Relaxed surfaces of Mg3Si2 (P4/mbm)

Miller indices refer to the conventional cell with roughly a = 6.9 Å, c = 4.0 Å. A slab's termination, or an adsorbate's site, needn't be the most stable one. Unless it was free, the lattice is the bulk crystal's, which may come from another functional.

A (201) slab with N added as an adsorbate (18 Mg, 1 N and 12 Si atoms), relaxed in RPBE with the first 16 atoms held:
31
Lattice="6.9756 0 0 0 10.7055 0 0 0 20.8787" pbc="T T F"
Si 4.416 3.703 5.887
Si 6.048 9.056 5.887
Mg 4.846 0.849 6.278
Mg 5.618 6.202 6.278
Mg 0.025 3.231 6.662
Mg 3.463 8.584 6.662
Mg 1.131 0.081 6.919
Mg 2.357 5.434 6.919
Si 2.649 2.531 7.037
Si 0.839 7.884 7.037
Si 6.175 1.448 8.592
Si 4.288 6.8 8.592
Mg 4.734 3.855 8.776
Mg 5.729 9.208 8.776
Mg 3.488 0.808 9.189
Mg 0 6.16 9.189
Mg 2.302 8.499 9.549
Mg 1.211 3.129 9.618
Si 0.779 0.115 9.79
Si 2.705 5.501 9.782
Si 4.38 9.752 11.28
Si 6.199 4.645 11.431
Mg 5.873 1.475 11.455
N 6.534 6.418 11.513
Mg 4.482 6.904 11.451
Mg 6.928 8.618 11.584
Mg 3.554 3.665 11.702
Mg 2.161 0.749 12.051
Mg 1.52 6.071 12.215
Si 0.904 3.249 12.445
Si 2.563 8.641 12.408

A (201) slab (18 Mg and 12 Si atoms), relaxed in RPBE with the first 16 atoms held:
30
Lattice="6.9756 0 0 0 10.7055 0 0 0 20.8787" pbc="T T F"
Si 4.416 3.703 5.887
Si 6.048 9.056 5.887
Mg 4.846 0.849 6.278
Mg 5.618 6.202 6.278
Mg 0.025 3.231 6.662
Mg 3.463 8.584 6.662
Mg 1.131 0.081 6.919
Mg 2.357 5.434 6.919
Si 2.649 2.531 7.037
Si 0.839 7.884 7.037
Si 6.175 1.448 8.592
Si 4.288 6.8 8.592
Mg 4.734 3.855 8.776
Mg 5.729 9.208 8.776
Mg 3.488 0.808 9.189
Mg 0 6.16 9.189
Mg 1.243 3.11 9.597
Mg 2.245 8.463 9.599
Si 0.795 0.164 9.789
Si 2.694 5.516 9.787
Si 6.139 4.411 11.337
Si 4.325 9.763 11.337
Mg 5.837 1.513 11.468
Mg 4.623 6.867 11.469
Mg 3.519 3.709 11.706
Mg 6.946 9.063 11.706
Mg 2.15 0.745 12.095
Mg 1.34 6.097 12.095
Si 0.932 3.236 12.475
Si 2.558 8.591 12.479
